Relaxed crystal structures

Sr8Hf8O23(CO) (Pm), no spin, relaxed in r2SCAN:
{"group": "Pm", "cell": {"a": 8.133, "b": 8.274, "c": 8.287, "beta": 90.15}, "sites": [["Sr", "1a", 0.2604, 0, 0.234], ["Sr", "1a", 0.7751, 0, 0.6982], ["Sr", "1a", 0.2555, 0, 0.7192], ["Sr", "1a", 0.7936, 0, 0.2373], ["Sr", "1b", 0.7504, 0.5, 0.2327], ["Sr", "1b", 0.2666, 0.5, 0.7351], ["Sr", "1b", 0.7523, 0.5, 0.7283], ["Sr", "1b", 0.2578, 0.5, 0.2393], ["Hf", "2c", 0.0072, 0.249, -0.023], ["Hf", "2c", 0.5074, 0.2556, 0.4812], ["Hf", "2c", 0.5043, 0.2615, -0.0168], ["Hf", "2c", 0.0087, 0.2545, 0.4787], ["C", "1a", 0.5406, 0, 0.9128], ["O", "1a", 0.5383, 0, 0.0685], ["O", "1a", 0.0419, 0, 0.4935], ["O", "1a", 0.953, 0, 0.964], ["O", "1a", 0.4677, 0, 0.4931], ["O", "1b", 0.0504, 0.5, -0.0112], ["O", "1b", 0.5609, 0.5, 0.4651], ["O", "1b", 0.4474, 0.5, 0.9838], ["O", "1b", 0.9651, 0.5, 0.4566], ["O", "2c", 0.4682, 0.2694, 0.2345], ["O", "2c", 0.9793, 0.2611, 0.7278], ["O", "2c", 0.7537, 0.2923, 0.0063], ["O", "2c", 0.2543, 0.2933, 0.5027], ["O", "2c", 0.5199, 0.2943, 0.726], ["O", "2c", 0.0287, 0.2278, 0.2284], ["O", "2c", 0.2558, 0.1967, 0.956], ["O", "2c", 0.7571, 0.2054, 0.4584]]}

Sr8O7(O2) (Immm), no spin, relaxed in r2SCAN:
{"group": "Immm", "cell": {"a": 7.503, "b": 7.537, "c": 10.203}, "sites": [["Sr", "4i", 0, 0, 0.2541], ["Sr", "4j", 0.5, 0, 0.2618], ["Sr", "8n", 0.2643, 0.2319, 0], ["O", "2a", 0, 0, 0], ["O", "2b", 0, 0.5, 0.5], ["O", "2c", 0.5, 0.5, 0], ["O", "4f", 0.0974, 0.5, 0], ["O", "8k", 0.25, 0.25, 0.25]]}

SrHfO3 (Pnma), relaxed in SCAN:
{"group": "Pnma", "cell": {"a": 5.777, "b": 8.134, "c": 5.745}, "sites": [["Sr", "4c", 0.0283, 0.25, 0.4939], ["Hf", "4a", 0, 0, 0], ["O", "4c", 0.4845, 0.25, 0.5694], ["O", "8d", 0.2169, 0.537, 0.7168]]}
